Relaxed point defects in Ti9SnO20 (C2/m)

Each is one defect in a periodic cell, named by the atoms that it adds and removes. Nearby atoms may have rearranged, and its site needn't be the most stable one. Unless it was free, the lattice is the bulk crystal's, which may come from another functional.

O in place of one Ti atom (O61Sn3Ti26, charge -6), loosely relaxed in r2SCAN:
90
Lattice="0.5484 -6.5215 -7.1673 -6.2472 3.2607 -7.1812 7.3441 3.2607 -7.1533" pbc="T T T"
O 2.394 -0.166 -19.724
Sn 1.498 0.132 -17.894
O 2.586 -1.413 -17.225
O 2.636 1.365 -16.817
O 0.729 3.283 -16.78
O 0.391 -0.052 -16.122
Ti -1.544 -0.038 -15.764
O -1.442 -2.012 -15.72
O 5.464 -1.402 -15.639
Ti -0.171 3.252 -15.096
O 3.037 -0.094 -14.61
Ti -5.604 -3.227 -14.396
Ti 1.247 -0.038 -14.413
O 1.125 -2.023 -14.327
O 1.116 1.945 -14.336
O 1.135 4.481 -14.334
O 6.037 -3.324 -13.857
O -0.813 -0.039 -13.909
Ti 2.391 3.221 -13.64
Ti 2.373 -3.3 -13.498
O -1.125 -3.327 -13.33
O 5.692 -0.04 -13.259
O -1.148 3.236 -13.308
Ti -3.038 -3.306 -12.853
O 3.734 -2.034 -12.862
O -3.101 -1.295 -12.88
Ti 3.75 -0.056 -12.918
O -3.091 1.239 -12.889
O 3.728 1.949 -12.885
O 1.827 -0.032 -12.5
Ti -1.769 -0.045 -12.314
Ti 5.064 -3.338 -12.232
O 1.471 -3.288 -11.858
O 1.434 3.171 -11.881
O -5.414 -1.102 -11.787
O -0.53 -1.347 -11.485
Ti 6.431 -0.045 -11.494
O -0.552 1.272 -11.497
O -0.485 5.186 -11.458
Ti -0.544 -3.343 -11.42
Ti -0.422 3.248 -11.445
O 6.074 -2.025 -11.332
O -2.356 -3.3 -11.148
O -2.404 3.242 -11.074
O 4.418 -0.047 -11.03
Sn 0.842 -0.031 -10.736
O 4.037 -3.372 -10.379
O -2.741 -0.051 -10.423
O 4.062 3.298 -10.383
Ti -4.655 -0.148 -10.133
O 2.208 -1.358 -9.968
O 2.226 1.262 -9.975
Ti 2.175 3.373 -9.97
Ti 2.17 -3.344 -9.911
O -4.534 1.932 -9.756
O 0.224 -3.283 -9.625
O 0.194 3.169 -9.63
Ti 3.526 0.007 -9.372
Ti -3.271 3.217 -9.296
O -0.117 0.023 -8.95
O 4.779 -1.317 -8.566
Ti -2.113 -0.105 -8.627
O 4.761 1.232 -8.553
O -2.013 1.964 -8.581
Ti 4.711 3.32 -8.597
O -1.89 -1.908 -8.484
O 2.845 -3.31 -8.154
O -3.93 -0.015 -8.133
O 2.858 3.248 -8.147
Ti -0.835 -3.282 -7.967
Ti -0.703 3.198 -7.863
O 2.509 -0.046 -7.555
O -4.271 3.299 -7.558
O 0.595 -4.568 -7.151
Ti 0.609 -0.09 -7.184
O 0.604 1.97 -7.167
O 0.595 -2.01 -7.135
O -1.316 0.016 -6.698
Ti 1.632 -3.295 -6.079
Ti 3.236 -0.043 -5.759
O -3.653 1.235 -5.736
O 3.174 1.949 -5.736
O 1.303 0.09 -5.382
Ti -2.341 -0.019 -5.089
O 0.833 -2.261 -4.561
O -1.028 1.247 -4.279
O -1.293 -1.325 -4.224
Sn 0.332 -0.213 -3.613
O 1.615 1.241 -2.828
O -0.652 -0.102 -1.795

O in place of one Ti atom (O61Sn3Ti26, charge -1, atomic moments summing to 0.9 μB), loosely relaxed in r2SCAN:
90
Lattice="0.5484 -6.5215 -7.1673 -6.2472 3.2607 -7.1812 7.3441 3.2607 -7.1533" pbc="T T T"
O 2.346 0.025 -19.729
O 0.033 -1.29 -18.646
Sn 1.342 0.102 -17.936
O 2.895 -1.246 -17.421
O 2.565 1.446 -17.203
O 4.039 -0.493 -17.117
O 0.707 3.359 -16.792
O 0.4 -0.041 -16.124
O -1.5 -1.993 -15.741
Ti -1.489 -0.063 -15.675
O 5.487 -1.428 -15.586
Ti -0.187 3.334 -15.061
O 2.975 -0.015 -14.673
Ti 7.763 -3.216 -14.288
O 1.077 -1.988 -14.302
Ti 1.192 0.029 -14.335
O 1.089 1.999 -14.344
O 1.101 4.529 -14.299
O 5.966 -3.334 -13.866
O -0.858 -0.005 -13.899
Ti 2.413 -3.233 -13.691
Ti 2.382 3.255 -13.643
O -1.214 -3.261 -13.263
O 5.608 0.041 -13.285
O -1.17 3.274 -13.307
Ti -3.132 -3.258 -13.149
Ti 3.717 -0.004 -12.998
O 3.699 -1.993 -12.892
O -3.125 -1.292 -12.883
O -3.115 1.284 -12.897
O 3.694 2 -12.896
O 1.786 0.001 -12.494
Ti -1.887 -0.009 -12.226
Ti 4.903 -3.294 -12.135
O 1.468 -3.249 -11.856
O 1.446 3.238 -11.859
Ti -0.3 -3.26 -11.496
O 6.187 -1.909 -11.505
O -0.607 -1.345 -11.479
O -0.558 1.316 -11.488
Ti -0.473 3.256 -11.473
Ti 6.266 0.042 -11.441
O -2.391 3.29 -11.089
O -2.621 -3.392 -11.026
O 4.365 0.016 -11.043
Sn 0.791 -0.042 -10.748
O 4.055 -3.276 -10.394
O -2.743 0.013 -10.424
O 4.053 3.26 -10.413
Ti 2.153 3.09 -10.064
O 2.193 -5.199 -9.981
O 2.183 -1.32 -9.968
Ti -4.674 -0.054 -10.011
O 2.18 1.275 -9.986
O -4.585 1.988 -10.036
Ti 2.17 -3.293 -9.898
O 0.217 -3.258 -9.642
O 0.257 3.314 -9.618
Ti -3.271 3.181 -9.395
Ti 3.552 -0.101 -9.314
O -0.142 0.049 -8.954
O 4.777 -1.296 -8.574
Ti -2.087 -0.108 -8.626
O 4.706 1.248 -8.554
O -2.021 2.01 -8.603
Ti 4.709 3.3 -8.614
O -1.942 -1.911 -8.549
O -3.973 0.027 -8.171
O 2.787 3.297 -8.203
O 2.836 -3.263 -8.136
Ti -0.872 -3.246 -7.941
Ti -0.748 3.255 -7.866
O 2.471 -0.004 -7.564
O -4.346 3.251 -7.644
O 0.561 -1.967 -7.163
Ti 0.554 -0.014 -7.166
O 0.553 2.008 -7.153
O 0.56 -4.54 -7.148
O -1.364 0.05 -6.737
Ti 1.721 -3.248 -6.403
Ti 3.178 -0.012 -5.792
O -3.673 1.289 -5.762
O 3.126 1.991 -5.742
O 1.258 0.026 -5.36
Ti -2.376 0.018 -5.117
O 0.845 -3.2 -4.708
O -1.118 -1.267 -4.352
O -1.125 1.346 -4.301
Sn 0.27 0.017 -3.573
O -0.699 -0.084 -1.791

O in place of one Ti atom (O61Sn3Ti26, charge -3, atomic moments summing to 0.9 μB), loosely relaxed in r2SCAN:
90
Lattice="0.5484 -6.5215 -7.1673 -6.2472 3.2607 -7.1812 7.3441 3.2607 -7.1533" pbc="T T T"
O 2.341 -0.111 -19.74
Sn 1.333 -0.209 -17.956
O 2.732 1.361 -17.732
O 2.665 -1.414 -17.194
O 0.814 3.21 -16.798
O 2.904 1.444 -16.43
O 0.428 0.001 -16.141
O -1.46 -1.981 -15.778
O 5.423 -1.383 -15.692
Ti -1.527 0.026 -15.741
Ti -0.198 3.231 -15.036
O 2.994 -0.141 -14.612
Ti -5.63 -3.228 -14.392
O 1.103 -2.017 -14.333
Ti 1.193 -0.03 -14.34
O 1.154 1.961 -14.346
O 1.085 4.499 -14.33
O 5.995 -3.313 -13.892
O -0.845 -0.035 -13.924
Ti 2.377 -3.276 -13.592
Ti 2.374 3.296 -13.617
O -1.164 -3.288 -13.355
O 5.644 -0.035 -13.276
O -1.161 3.199 -13.338
Ti 3.726 -0.009 -12.963
O 3.709 -2.02 -12.87
O -3.145 -1.3 -12.905
O -3.093 1.252 -12.917
O 3.718 1.963 -12.925
Ti -3.05 -3.288 -12.844
O 1.798 -0.011 -12.487
Ti 4.995 -3.273 -12.277
Ti -1.86 -0.051 -12.271
O 1.461 -3.27 -11.869
O 1.421 3.205 -11.879
O 6.306 -2.015 -11.49
O -0.552 -1.325 -11.499
Ti 6.321 -0.035 -11.457
O -0.573 1.259 -11.506
O -0.625 5.114 -11.527
Ti -0.552 -3.277 -11.391
Ti -0.466 3.164 -11.417
O -2.373 -3.267 -11.166
O -2.422 3.221 -11.09
O 4.426 -0.035 -11.032
Sn 0.818 -0.03 -10.73
O 4.072 -3.269 -10.409
O -2.741 -0.018 -10.408
O 4.083 3.212 -10.404
Ti 2.188 -3.255 -10.068
O 2.209 -5.214 -9.997
O 2.205 -1.331 -9.97
Ti -4.63 0.11 -10.039
O 2.21 1.267 -9.986
O -4.584 1.973 -10.023
Ti 2.171 3.333 -10.003
O 0.219 -3.264 -9.63
O 0.205 3.195 -9.64
Ti 3.509 0.059 -9.329
Ti -3.255 3.298 -9.283
O -0.141 0.047 -8.948
O 4.774 -1.302 -8.583
Ti -2.092 -0.062 -8.563
O 4.793 1.229 -8.573
O -2.016 2.014 -8.624
Ti 4.723 3.332 -8.585
O -1.964 -1.882 -8.482
O 2.84 -3.274 -8.17
O 2.844 3.229 -8.152
O -3.925 0.221 -8.098
Ti -0.899 -3.266 -7.982
Ti -0.744 3.207 -7.839
O 2.491 -0.011 -7.561
O -4.311 3.247 -7.618
O 0.565 -4.557 -7.151
O 0.565 -1.978 -7.195
Ti 0.578 -0.045 -7.173
O 0.578 1.979 -7.152
O -1.34 0.046 -6.71
Ti 1.762 -3.25 -6.482
Ti 3.212 -0.023 -5.749
O -3.654 1.248 -5.674
O 3.154 1.957 -5.732
O 1.276 -0.015 -5.365
Ti -2.375 -0.04 -5.057
O 0.879 -3.137 -4.733
O -1.093 -1.329 -4.318
O -1.095 1.298 -4.317
Sn 0.285 0.01 -3.594
O -0.671 -0.07 -1.804

O in place of one Ti atom (O61Sn3Ti26, charge -5, atomic moments summing to 0.9 μB), loosely relaxed in r2SCAN:
90
Lattice="0.5484 -6.5215 -7.1673 -6.2472 3.2607 -7.1812 7.3441 3.2607 -7.1533" pbc="T T T"
O 2.376 -0.077 -19.684
Sn 1.464 0.03 -17.847
O 2.614 -1.449 -17.202
O 2.623 1.339 -16.89
O 0.75 3.289 -16.799
O 0.38 -0.073 -16.094
O -1.463 -2.018 -15.717
Ti -1.542 -0.043 -15.748
O 5.441 -1.402 -15.645
Ti -0.157 3.246 -15.104
O 3.029 -0.086 -14.606
Ti -5.607 -3.236 -14.377
Ti 1.236 -0.039 -14.376
O 1.126 -2.03 -14.315
O 1.121 1.944 -14.341
O 1.132 4.485 -14.312
O -0.801 -0.043 -13.895
O 6.022 -3.327 -13.845
Ti 2.387 3.228 -13.621
Ti 2.366 -3.308 -13.501
O -1.132 -3.317 -13.325
O 5.693 -0.04 -13.266
O -1.146 3.24 -13.304
O 3.738 -2.034 -12.853
O -3.073 -1.299 -12.915
Ti 3.746 -0.057 -12.923
O -3.052 1.245 -12.931
O 3.734 1.948 -12.883
Ti -3.033 -3.289 -12.844
O 1.832 -0.035 -12.486
Ti -1.773 -0.034 -12.307
Ti 5.057 -3.324 -12.231
O -5.397 -0.98 -11.876
O 1.435 3.158 -11.876
O 1.476 -3.281 -11.84
O -0.525 -1.341 -11.475
Ti 6.405 -0.038 -11.505
O -0.547 1.267 -11.489
Ti -0.558 -3.306 -11.415
Ti -0.427 3.23 -11.444
O -0.5 5.168 -11.444
O 6.136 -2.039 -11.341
O -2.368 -3.281 -11.142
O -2.403 3.222 -11.067
O 4.444 -0.043 -11.027
Sn 0.841 -0.031 -10.72
O 4.043 -3.345 -10.351
O -2.741 -0.048 -10.424
O 4.07 3.261 -10.374
Ti -4.634 -0.172 -10.116
O 2.215 -1.352 -9.958
O 2.234 1.252 -9.973
Ti 2.178 3.331 -9.963
Ti 2.165 -3.316 -9.935
O -4.573 1.953 -9.826
O 0.221 -3.279 -9.629
O 0.191 3.158 -9.617
Ti 3.536 0.007 -9.352
Ti -3.277 3.185 -9.301
O -0.122 0.035 -8.94
O 4.786 -1.317 -8.558
Ti -2.113 -0.107 -8.614
O -2.024 1.962 -8.571
Ti 4.704 3.318 -8.58
O -1.907 -1.907 -8.493
O 4.771 1.225 -8.548
O -3.947 -0.016 -8.153
O 2.827 -3.295 -8.124
O 2.852 3.221 -8.132
Ti -0.854 -3.286 -7.983
Ti -0.715 3.214 -7.865
O -4.294 3.26 -7.556
O 2.501 -0.026 -7.544
O 0.598 -4.571 -7.206
O 0.596 -2.003 -7.19
Ti 0.595 -0.067 -7.174
O 0.59 1.965 -7.134
O -1.329 0.014 -6.697
Ti 1.718 -3.285 -6.293
Ti 3.241 -0.038 -5.754
O -3.663 1.237 -5.723
O 3.161 1.942 -5.703
O 1.284 0.009 -5.349
Ti -2.349 -0.026 -5.082
O 0.9 -2.377 -4.658
O -1.058 1.276 -4.28
O -1.214 -1.307 -4.242
Sn 0.303 -0.094 -3.564
O 1.635 1.275 -2.804
O -0.672 -0.093 -1.768

O in place of one Sn atom (O61Sn2Ti27, charge -2), loosely relaxed in r2SCAN:
90
Lattice="0.5484 -6.5215 -7.1673 -6.2472 3.2607 -7.1812 7.3441 3.2607 -7.1533" pbc="T T T"
O 2.441 -0.082 -19.561
O 1.873 -0.634 -18.331
O 2.841 -1.25 -17.48
O 2.846 1.431 -17.063
O 0.741 3.289 -16.785
Ti 3.915 0.159 -16.492
O 0.37 -0.018 -16.111
O -1.512 -1.985 -15.775
O 5.303 -1.267 -15.753
Ti -1.416 -0.027 -15.821
Ti -0.207 3.298 -15.007
O 3.019 -0.033 -14.776
Ti 1.12 0.03 -14.441
O 1.114 2.002 -14.361
Ti 7.855 -3.239 -14.314
O 1.081 -1.98 -14.325
O 1.067 4.543 -14.286
O 5.954 -3.261 -13.897
O -0.849 0.021 -13.93
Ti 2.434 3.278 -13.648
Ti 2.422 -3.25 -13.533
O -1.211 3.19 -13.353
O -1.139 -3.274 -13.322
O 5.596 0.043 -13.318
Ti -2.956 -3.263 -12.912
O 3.669 -1.976 -12.907
O -3.116 -1.277 -12.907
O -3.144 1.266 -12.925
O 3.677 1.992 -12.908
Ti 3.697 -0.031 -12.847
O 1.802 0.014 -12.55
Ti -1.825 0.048 -12.28
Ti 5.101 -3.242 -12.12
O 1.437 -3.259 -11.852
O 1.413 3.23 -11.878
O -0.829 5.069 -11.57
O 6.168 -1.896 -11.525
O -0.567 -1.316 -11.518
O -0.564 1.302 -11.503
Ti -0.468 -3.261 -11.39
Ti 6.322 -0.091 -11.427
Ti -0.472 3.296 -11.443
O -2.383 -3.223 -11.093
O 4.335 0.023 -11.068
O -2.492 3.181 -11.069
Sn 0.81 -0.023 -10.776
O 4.015 -3.241 -10.41
O -2.733 0.064 -10.426
O 4.053 3.248 -10.388
Ti -4.702 0.012 -10.08
Ti 2.165 3.16 -10.097
O 2.176 -5.212 -9.975
Ti 2.16 -3.26 -9.977
O 2.175 -1.305 -9.987
O 2.171 1.301 -10.005
O -4.632 1.968 -9.95
O 0.199 -3.26 -9.613
O 0.219 3.288 -9.633
Ti -3.321 3.26 -9.26
Ti 3.503 -0.037 -9.24
O -0.163 0.019 -8.97
Ti -2.095 0.046 -8.658
O -2.035 -1.954 -8.607
O 4.752 -1.273 -8.612
O 4.72 1.278 -8.565
O -2.049 2.006 -8.583
Ti 4.653 3.352 -8.561
O 2.788 -3.27 -8.158
O -3.963 0.067 -8.156
O 2.773 3.345 -8.226
Ti -0.662 3.27 -7.877
Ti -0.829 -3.248 -7.84
O 2.45 -0.016 -7.586
O -4.368 3.284 -7.529
O 0.537 -1.991 -7.171
Ti 0.576 -0.02 -7.179
O 0.552 1.989 -7.181
O 0.512 -4.548 -7.108
O -1.372 0.002 -6.758
Ti 1.856 -3.274 -6.495
O 3.09 1.968 -5.776
Ti 3.181 0.036 -5.681
O -3.638 1.268 -5.728
O 1.235 -0.012 -5.365
Ti -2.326 -0.043 -5.118
O 0.872 -3.238 -4.683
O -1.118 -1.304 -4.322
O -1.111 1.31 -4.316
Sn 0.26 -0.002 -3.565
O -0.708 -0.003 -1.751

O in place of one Sn atom (O61Sn2Ti27, charge -4), loosely relaxed in r2SCAN:
90
Lattice="0.5484 -6.5215 -7.1673 -6.2472 3.2607 -7.1812 7.3441 3.2607 -7.1533" pbc="T T T"
Ti 1.632 0.025 -21.43
O 2.374 0.089 -19.787
O 2.674 -1.259 -17.796
O 2.797 1.378 -17.102
O 0.742 3.291 -16.814
Ti 3.841 0.009 -16.617
O 2.508 -1.406 -16.375
O 0.328 0.06 -16.118
O -1.499 -1.978 -15.799
O 5.261 -1.268 -15.752
Ti -1.451 0 -15.824
Ti -0.21 3.267 -15.029
O 3.048 0.148 -14.683
Ti 1.143 -0.007 -14.481
O 1.09 2.006 -14.374
O 1.104 -1.983 -14.331
O 1.07 4.545 -14.318
O 5.957 -3.255 -13.916
O -0.845 0.011 -13.93
Ti 2.485 -3.292 -13.583
Ti 2.379 3.258 -13.61
O -1.206 3.235 -13.368
O -1.174 -3.236 -13.35
O 5.593 0.06 -13.338
Ti -3.163 -3.232 -12.888
O 3.674 -1.966 -12.927
O -3.128 -1.249 -12.932
Ti 3.683 -0.037 -12.897
O -3.139 1.282 -12.946
O 3.678 2.03 -12.874
O 1.785 0.019 -12.558
Ti -1.832 0.041 -12.311
Ti 5.152 -3.265 -12.087
O 1.434 -3.247 -11.865
O 1.404 3.161 -11.903
O -0.632 5.136 -11.554
Ti -0.483 -3.233 -11.501
O 6.161 -1.863 -11.535
O -0.561 -1.293 -11.525
Ti 6.311 -0.052 -11.472
O -0.59 1.313 -11.525
Ti -0.458 3.31 -11.426
O -2.392 -3.225 -11.109
O 4.346 0.046 -11.068
O -2.446 3.221 -11.101
Sn 0.808 0.034 -10.781
O 4.028 -3.235 -10.419
O -2.748 0.04 -10.442
O 4.034 3.318 -10.387
Ti -4.709 -0.038 -10.076
O 2.185 -5.194 -10.013
Ti 2.117 -3.25 -10.016
O 2.172 -1.285 -10.005
O 2.179 1.338 -10.008
O -4.615 1.963 -10.011
Ti 2.171 3.312 -10.031
O 0.185 -3.244 -9.652
O 0.191 3.233 -9.646
Ti 3.49 0.035 -9.32
Ti -3.324 3.239 -9.261
O -0.171 0.017 -8.986
O -2.08 -1.974 -8.656
Ti -2.127 -0.01 -8.675
O 4.721 -1.253 -8.608
O 4.762 1.276 -8.611
O -2.045 1.997 -8.605
Ti 4.728 3.295 -8.581
O 2.776 -3.251 -8.179
O -3.976 0.04 -8.179
O 2.857 3.11 -8.117
Ti -0.873 -3.237 -7.92
Ti -0.721 3.271 -7.829
O 2.446 0.019 -7.597
O -4.32 3.274 -7.629
O 0.503 -4.508 -7.186
O 0.52 -1.967 -7.192
Ti 0.596 0.001 -7.209
O 0.53 1.99 -7.161
O -1.395 0.009 -6.779
Ti 1.799 -3.258 -6.537
Ti 3.197 0.016 -5.691
O -3.686 1.299 -5.749
O 3.126 1.97 -5.691
O 1.237 -0.005 -5.383
Ti -2.336 -0.001 -5.147
O 0.868 -3.232 -4.709
O -1.101 1.337 -4.356
O -1.133 -1.277 -4.346
Sn 0.26 0.008 -3.585
O -0.726 0.017 -1.81

O in place of one Sn atom (O61Sn2Ti27, charge -6), loosely relaxed in r2SCAN:
90
Lattice="0.5484 -6.5215 -7.1673 -6.2472 3.2607 -7.1812 7.3441 3.2607 -7.1533" pbc="T T T"
O 2.324 -0.019 -19.875
O 2.235 0.026 -17.49
O 0.735 3.25 -16.822
O 3.477 -1.929 -16.745
Ti 3.659 0.012 -16.668
O 0.305 -0.007 -16.066
O -1.501 -1.983 -15.791
Ti -1.471 -0.018 -15.811
O 5.462 -1.289 -15.692
Ti -0.246 3.252 -14.994
O 2.979 -0.017 -14.738
O 1.129 -2.005 -14.358
Ti 1.054 0.001 -14.409
O 1.131 1.999 -14.353
Ti 7.742 -3.236 -14.324
O 1.003 4.538 -14.335
O 5.899 -3.271 -13.955
O -0.853 0.01 -13.904
Ti 2.387 3.349 -13.65
Ti 2.455 -3.301 -13.63
O -1.215 3.209 -13.36
O -1.183 -3.24 -13.336
O 5.59 0.024 -13.335
O 3.669 -1.994 -12.952
Ti 3.675 -0.071 -12.964
O -3.146 1.288 -12.97
O 3.653 1.99 -13.02
Ti -3.242 -3.264 -12.895
O -3.119 -1.26 -12.882
O 1.798 -0.034 -12.529
Ti -1.875 0.101 -12.225
Ti 5.147 -3.296 -12.128
O 1.41 -3.27 -11.873
O 1.437 3.299 -11.865
O 6.141 -1.892 -11.552
O -0.462 1.322 -11.59
O -0.622 5.132 -11.585
Ti -0.577 -3.256 -11.456
O -0.605 -1.315 -11.506
Ti 6.281 -0.087 -11.505
Ti -0.576 3.299 -11.438
O -2.432 -3.228 -11.11
O 4.333 0.026 -11.09
O -2.43 3.205 -11.1
Sn 0.791 -0.056 -10.766
O -2.625 0.346 -10.514
O 4.161 2.867 -10.51
O 4.041 -3.252 -10.422
Ti 2.129 -3.275 -10.11
Ti -4.786 0.123 -10.105
Ti 2.027 3.147 -10.103
O 2.189 -5.202 -10.016
O 2.178 -1.333 -9.985
O 2.148 1.242 -10.005
O -4.637 2.019 -10.048
O 0.214 -3.26 -9.664
O 0.201 3.267 -9.648
O -3.899 -1.306 -9.507
Ti 3.514 0.023 -9.303
Ti -3.295 3.222 -9.235
O -0.199 0.027 -8.994
Ti -2.296 -0.141 -8.715
Ti 4.524 3.43 -8.726
O -1.869 -1.941 -8.555
O 4.72 -1.29 -8.612
O 4.767 1.217 -8.582
O -2.002 2.021 -8.595
O 2.788 -3.291 -8.184
O -3.991 0.441 -8.037
O 2.82 2.884 -8.034
Ti -0.786 -3.245 -7.912
Ti -0.769 3.24 -7.777
O 2.462 0.02 -7.585
O -4.296 3.26 -7.639
O 0.556 -4.541 -7.169
Ti 0.403 -0.018 -7.211
O 0.584 -1.968 -7.149
O 0.493 1.969 -7.142
O -1.417 0.001 -6.789
Ti 1.862 -3.283 -6.563
Ti 3.091 0.061 -5.793
O -3.662 1.279 -5.6
O 3.113 1.952 -5.625
O 1.219 0.021 -5.386
Ti -2.417 -0.119 -5.05
O 0.877 -3.309 -4.694
O -1.016 -1.327 -4.438
O -1.166 1.319 -4.35
Sn 0.228 0.053 -3.596
O -0.777 -0.024 -1.847

O in place of one Sn atom (O61Sn2Ti27, charge -1, atomic moments summing to 0.9 μB), loosely relaxed in r2SCAN:
90
Lattice="0.5484 -6.5215 -7.1673 -6.2472 3.2607 -7.1812 7.3441 3.2607 -7.1533" pbc="T T T"
O 2.387 -0.126 -19.443
O 1.874 -0.513 -18.276
O 2.763 -1.197 -17.481
O 2.846 1.428 -17.077
O 0.744 3.296 -16.787
Ti 3.984 0.209 -16.481
O 0.377 -0.024 -16.116
O -1.513 -1.991 -15.759
O 5.295 -1.256 -15.752
Ti -1.404 -0.034 -15.808
Ti -0.205 3.308 -15.016
O 3.02 -0.026 -14.778
Ti 1.126 0.035 -14.443
O 1.109 2.015 -14.361
O 1.085 -1.984 -14.319
O 1.065 4.562 -14.286
O 5.948 -3.251 -13.926
O -0.846 0.013 -13.923
Ti 2.441 3.271 -13.669
Ti 2.397 -3.257 -13.507
O -1.21 3.194 -13.352
O -1.127 -3.274 -13.326
O 5.594 0.03 -13.315
Ti -2.892 -3.272 -12.953
O 3.675 -1.983 -12.908
O -3.134 -1.299 -12.888
Ti 3.687 -0.049 -12.864
O -3.138 1.257 -12.917
O 3.675 1.994 -12.914
O 1.801 0.008 -12.551
Ti -1.824 0.036 -12.267
Ti 5.101 -3.243 -12.106
O 1.412 3.248 -11.879
O 1.439 -3.268 -11.839
O -0.75 5.085 -11.592
O 6.179 -1.904 -11.527
O -0.572 -1.33 -11.514
O -0.563 1.293 -11.511
Ti -0.481 3.287 -11.467
Ti 6.308 -0.087 -11.414
Ti -0.465 -3.272 -11.345
O -2.383 -3.235 -11.083
O 4.332 0.016 -11.072
O -2.48 3.206 -11.074
Sn 0.805 -0.041 -10.783
O 4.036 -3.26 -10.409
O -2.723 0.065 -10.417
O 4.024 3.275 -10.409
Ti -4.691 0.011 -10.082
Ti 2.146 3.117 -10.115
O 2.171 -5.219 -9.959
Ti 2.174 -3.262 -9.953
O 2.181 -1.313 -9.985
O 2.163 1.29 -10.009
O -4.63 1.973 -9.949
O 0.214 -3.27 -9.598
O 0.217 3.278 -9.646
Ti -3.306 3.266 -9.3
Ti 3.516 -0.047 -9.249
O -0.161 0.016 -8.978
Ti -2.082 0.074 -8.65
O -2.026 -1.95 -8.59
O 4.764 -1.27 -8.607
O 4.713 1.282 -8.571
O -2.051 2.011 -8.574
Ti 4.587 3.365 -8.547
O 2.801 -3.272 -8.15
O -3.962 0.065 -8.157
O 2.75 3.348 -8.229
Ti -0.64 3.276 -7.902
Ti -0.805 -3.276 -7.801
O 2.451 -0.022 -7.586
O -4.389 3.268 -7.481
Ti 7.262 3.271 -7.268
O 0.538 -2.003 -7.168
Ti 0.555 -0.029 -7.181
O 0.557 1.989 -7.182
O 0.517 -4.562 -7.103
O -1.372 0.009 -6.756
Ti 1.861 -3.276 -6.478
O 3.105 1.968 -5.776
Ti 3.173 0.045 -5.721
O -3.646 1.282 -5.734
O 1.242 -0.013 -5.377
Ti -2.344 -0.043 -5.097
O 0.867 -3.235 -4.681
O -1.128 -1.306 -4.33
O -1.108 1.309 -4.325
Sn 0.271 -0.009 -3.597
O -0.732 0.008 -1.805

O in place of one Sn atom (O61Sn2Ti27, charge -3, atomic moments summing to 0.9 μB), loosely relaxed in r2SCAN:
90
Lattice="0.5484 -6.5215 -7.1673 -6.2472 3.2607 -7.1812 7.3441 3.2607 -7.1533" pbc="T T T"
O 2.371 0.075 -19.771
O 2.889 -1.246 -17.8
O 2.771 1.397 -17.111
O 0.738 3.312 -16.81
Ti 3.862 0.137 -16.557
O 2.461 -1.382 -16.537
O 0.359 0.033 -16.101
O -1.488 -1.984 -15.802
O 5.249 -1.261 -15.767
Ti -1.428 -0.038 -15.837
Ti -0.195 3.322 -15.014
O 3.025 0.127 -14.689
O 1.116 -1.973 -14.354
Ti 1.096 0.046 -14.418
O 1.087 2.02 -14.358
O 1.073 4.556 -14.31
Ti 7.863 -3.213 -14.234
O 5.949 -3.251 -13.926
O -0.852 0.017 -13.926
Ti 2.468 -3.255 -13.569
Ti 2.403 3.276 -13.613
O -1.176 -3.246 -13.356
O -1.202 3.239 -13.363
O 5.588 0.054 -13.341
Ti -3.156 -3.203 -12.904
O 3.682 -1.963 -12.925
O -3.132 -1.24 -12.934
Ti 3.685 -0.035 -12.903
O -3.143 1.289 -12.944
O 3.673 2.024 -12.888
O 1.786 0.013 -12.536
Ti -1.843 0.064 -12.283
Ti 5.165 -3.267 -12.094
O 1.438 -3.247 -11.871
O 1.413 3.169 -11.873
Ti -0.506 -3.246 -11.475
O 6.165 -1.866 -11.533
O -0.581 -1.31 -11.542
Ti 6.307 -0.054 -11.465
O -0.576 1.299 -11.521
O -0.596 5.144 -11.543
Ti -0.475 3.315 -11.433
O -2.387 -3.189 -11.106
O 4.339 0.039 -11.065
O -2.446 3.235 -11.105
Sn 0.784 -0.035 -10.778
O 4.037 -3.251 -10.426
O -2.754 0.043 -10.44
O 4.001 3.278 -10.409
Ti -4.717 0.009 -10.091
O 2.181 -5.201 -10.013
Ti 2.124 -3.275 -10.029
O 2.178 -1.31 -10
O 2.157 1.27 -9.995
O -4.615 1.973 -10.01
Ti 2.122 3.091 -10.032
O 0.185 -3.247 -9.655
O 0.189 3.194 -9.649
Ti 3.538 -0.066 -9.3
Ti -3.322 3.245 -9.261
O -0.178 0.007 -8.984
Ti -2.127 0.024 -8.658
O -2.086 -1.965 -8.636
O 4.753 -1.273 -8.604
O 4.732 1.271 -8.598
O -2.049 1.999 -8.606
Ti 4.714 3.318 -8.616
O 2.789 -3.257 -8.183
O -3.982 0.05 -8.172
O 2.816 3.182 -8.166
Ti -0.86 -3.255 -7.901
Ti -0.711 3.268 -7.805
O 2.446 0 -7.601
O -4.321 3.287 -7.625
O 0.502 -4.505 -7.182
O 0.513 -1.97 -7.195
Ti 0.589 -0.002 -7.205
O 0.541 1.991 -7.165
O -1.397 0.016 -6.779
Ti 1.821 -3.237 -6.55
Ti 3.19 0.048 -5.708
O -3.683 1.302 -5.739
O 3.133 1.982 -5.726
O 1.235 0.003 -5.383
Ti -2.343 -0.004 -5.137
O 0.866 -3.222 -4.704
O -1.135 -1.281 -4.352
O -1.117 1.331 -4.349
Sn 0.25 0.007 -3.586
O -0.738 0.013 -1.812
